Relaxed crystal structures

Rh3SnH (Pm-3m), relaxed in r2SCAN:
{"group": "Pm-3m", "cell": {"a": 3.968}, "sites": [["Rh", "3c", 0, 0.5, 0.5], ["Sn", "1a", 0, 0, 0], ["H", "1b", 0.5, 0.5, 0.5]]}

RhSn2 (I4/mcm), relaxed in r2SCAN:
{"group": "I4/mcm", "cell": {"a": 6.428, "c": 5.722}, "sites": [["Rh", "4a", 0, 0, 0.25], ["Sn", "8h", 0.1625, 0.6625, 0]]}

Rh3Sn2S2 (R-3m), relaxed in r2SCAN:
{"group": "R-3m", "cell": {"a": 5.692, "c": 13.305}, "sites": [["Rh", "9d", 0.5, 0, 0.5], ["Sn", "3a", 0, 0, 0], ["Sn", "3b", 0, 0, 0.5], ["S", "6c", 0, 0, 0.2877]]}

Rh3Pb2Sn (P6/mmm), relaxed in r2SCAN:
{"group": "P6/mmm", "cell": {"a": 5.62, "c": 4.491}, "sites": [["Rh", "3f", 0.5, 0, 0], ["Sn", "1a", 0, 0, 0], ["Pb", "2d", "1/3", "2/3", 0.5]]}

Rh3PbSn2 (P6/mmm), relaxed in r2SCAN:
{"group": "P6/mmm", "cell": {"a": 5.665, "c": 4.287}, "sites": [["Rh", "3f", 0.5, 0, 0], ["Pb", "1a", 0, 0, 0], ["Sn", "2d", "1/3", "2/3", 0.5]]}

Rh3PbSn2 (P-62m), relaxed in r2SCAN:
{"group": "P-62m", "cell": {"a": 5.68, "c": 4.276}, "sites": [["Rh", "3f", 0.4736, 0, 0], ["Pb", "1a", 0, 0, 0], ["Sn", "2d", "1/3", "2/3", 0.5]]}

Rh3TlSn2 (P6/mmm), relaxed in r2SCAN:
{"group": "P6/mmm", "cell": {"a": 5.71, "c": 4.206}, "sites": [["Rh", "3f", 0.5, 0, 0], ["Tl", "1a", 0, 0, 0], ["Sn", "2d", "1/3", "2/3", 0.5]]}

Rh2CuSn (Fm-3m), relaxed in r2SCAN:
{"group": "Fm-3m", "cell": {"a": 6.154}, "sites": [["Rh", "8c", 0.25, 0.25, 0.25], ["Cu", "4b", 0.5, 0.5, 0.5], ["Sn", "4a", 0, 0, 0]]}

Rh4Hg3Sn (Im-3m), relaxed in r2SCAN:
{"group": "Im-3m", "cell": {"a": 6.436}, "sites": [["Rh", "8c", 0.25, 0.25, 0.25], ["Hg", "6b", 0, 0.5, 0.5], ["Sn", "2a", 0, 0, 0]]}

Rh4Cd3Sn (Im-3m), relaxed in r2SCAN:
{"group": "Im-3m", "cell": {"a": 6.38}, "sites": [["Rh", "8c", 0.25, 0.25, 0.25], ["Cd", "6b", 0, 0.5, 0.5], ["Sn", "2a", 0, 0, 0]]}

Rh3Cd2Sn (P-3m1), relaxed in PBEsol:
{"group": "P-3m1", "cell": {"a": 4.485, "c": 5.503}, "sites": [["Sn", "1a", 0, 0, 0], ["Cd", "2d", "1/3", "2/3", 0.3496], ["Rh", "1b", 0, 0, 0.5], ["Rh", "2d", "1/3", "2/3", 0.8498]]}

Rh2HgSn (Fm-3m), relaxed in PBEsol:
{"group": "Fm-3m", "cell": {"a": 6.401}, "sites": [["Rh", "8c", 0.25, 0.25, 0.25], ["Hg", "4b", 0.5, 0.5, 0.5], ["Sn", "4a", 0, 0, 0]]}

LiRh2Sn (Fm-3m), relaxed in r2SCAN:
{"group": "Fm-3m", "cell": {"a": 6.143}, "sites": [["Rh", "8c", 0.25, 0.25, 0.25], ["Li", "4b", 0.5, 0.5, 0.5], ["Sn", "4a", 0, 0, 0]]}
